Relaxed surfaces of Ag2Au (Immm)

Miller indices refer to the conventional cell with roughly a = 2.9 Å, b = 4.2 Å, c = 8.8 Å. A slab's termination, or an adsorbate's site, needn't be the most stable one. Unless it was free, the lattice is the bulk crystal's, which may come from another functional.

A (110) slab (14 Ag and 7 Au atoms), relaxed in r2SCAN:
21
Lattice="5.0309 0 0 -2.4942 4.3691 0 0 0 28.6043" pbc="T T F"
Ag 2.508 1.428 7.181
Ag -0.003 2.886 7.181
Au 2.519 4.338 7.257
Au 0.825 1.421 9.589
Ag 3.345 2.852 9.573
Ag 0.819 4.319 9.573
Ag 4.154 1.382 11.934
Au 1.65 2.842 11.939
Ag -0.86 4.292 11.934
Ag 2.464 1.355 14.302
Ag -0.045 2.811 14.302
Au 2.478 4.268 14.302
Au 0.769 1.325 16.666
Ag 3.296 2.785 16.67
Ag 0.784 4.243 16.67
Ag 4.105 1.314 19.032
Au 1.594 2.745 19.015
Ag -0.894 4.216 19.032
Au 2.437 4.197 21.348
Ag 2.422 1.28 21.423
Ag -0.089 2.738 21.423

A (013) slab (14 Ag and 7 Au atoms), relaxed in r2SCAN:
21
Lattice="2.8828 0 0 1.4414 7.5933 0 0 0 28.6643" pbc="T T F"
Ag 2.883 1.726 7.215
Ag 1.441 4.287 7.22
Au 2.883 6.799 7.229
Ag 2.883 0.081 9.597
Au 1.441 2.612 9.577
Ag 2.883 5.137 9.601
Ag 1.441 0.949 11.955
Ag 2.883 3.471 11.956
Au 1.441 6.009 11.958
Au 2.883 1.815 14.332
Ag 1.441 4.346 14.329
Ag 2.883 6.877 14.335
Ag 2.883 0.159 16.708
Ag 1.441 2.68 16.709
Au 2.883 5.214 16.706
Au 1.441 1.017 19.087
Ag 2.883 3.549 19.067
Ag 1.441 6.086 19.063
Ag 2.883 1.904 21.449
Au 1.441 4.424 21.435
Ag 2.883 6.936 21.445

A (015) slab (20 Ag and 10 Au atoms), relaxed in r2SCAN:
30
Lattice="2.8828 0 0 1.4414 11.2477 0 0 0 29.9148" pbc="T T F"
Ag 1.441 10.029 7.352
Au 2.883 7.62 7.792
Ag 1.441 5.205 8.284
Ag 2.883 2.756 8.77
Au 1.441 0.32 9.257
Ag 1.441 9.049 9.944
Ag 2.883 6.541 10.452
Au 1.441 4.061 10.943
Ag 2.883 1.585 11.45
Ag 2.883 10.395 12.024
Au 1.441 7.901 12.565
Ag 2.883 5.4 13.085
Ag 1.441 2.928 13.606
Au 2.883 0.472 14.16
Ag 2.883 9.244 14.701
Ag 1.441 6.75 15.213
Au 2.883 4.274 15.755
Ag 1.441 1.818 16.309
Ag 1.441 10.594 16.83
Au 2.883 8.093 17.35
Ag 1.441 5.598 17.891
Ag 2.883 3.161 18.464
Au 1.441 0.685 18.972
Ag 1.441 9.452 19.463
Ag 2.883 6.945 19.971
Au 1.441 4.426 20.658
Ag 2.883 1.99 21.145
Ag 2.883 10.788 21.631
Au 1.441 8.373 22.122
Ag 2.883 5.965 22.563

A (012) slab (20 Ag and 10 Au atoms), relaxed in r2SCAN:
30
Lattice="2.8828 0 0 0 12.0237 0 0 0 28.9112" pbc="T T F"
Ag 0 7.954 7.37
Au 1.441 10.38 7.747
Ag 0 0.781 8.215
Ag 1.441 3.252 8.681
Au 0 5.698 9.101
Ag 1.441 8.171 9.765
Ag 0 10.692 10.244
Au 1.441 1.161 10.707
Ag 0 3.643 11.178
Ag 1.441 6.089 11.688
Au 0 8.588 12.219
Ag 1.441 11.081 12.721
Ag 0 1.535 13.201
Au 1.441 4.008 13.69
Ag 0 6.49 14.195
Ag 1.441 8.972 14.716
Au 0 11.454 15.221
Ag 1.441 1.903 15.71
Ag 0 4.381 16.19
Au 1.441 6.874 16.692
Ag 0 9.373 17.223
Ag 1.441 11.819 17.733
Au 0 2.277 18.204
Ag 1.441 4.77 18.667
Ag 0 7.291 19.147
Au 1.441 9.764 19.81
Ag 0 0.187 20.231
Ag 1.441 2.657 20.696
Au 0 5.082 21.164
Ag 1.441 7.508 21.542
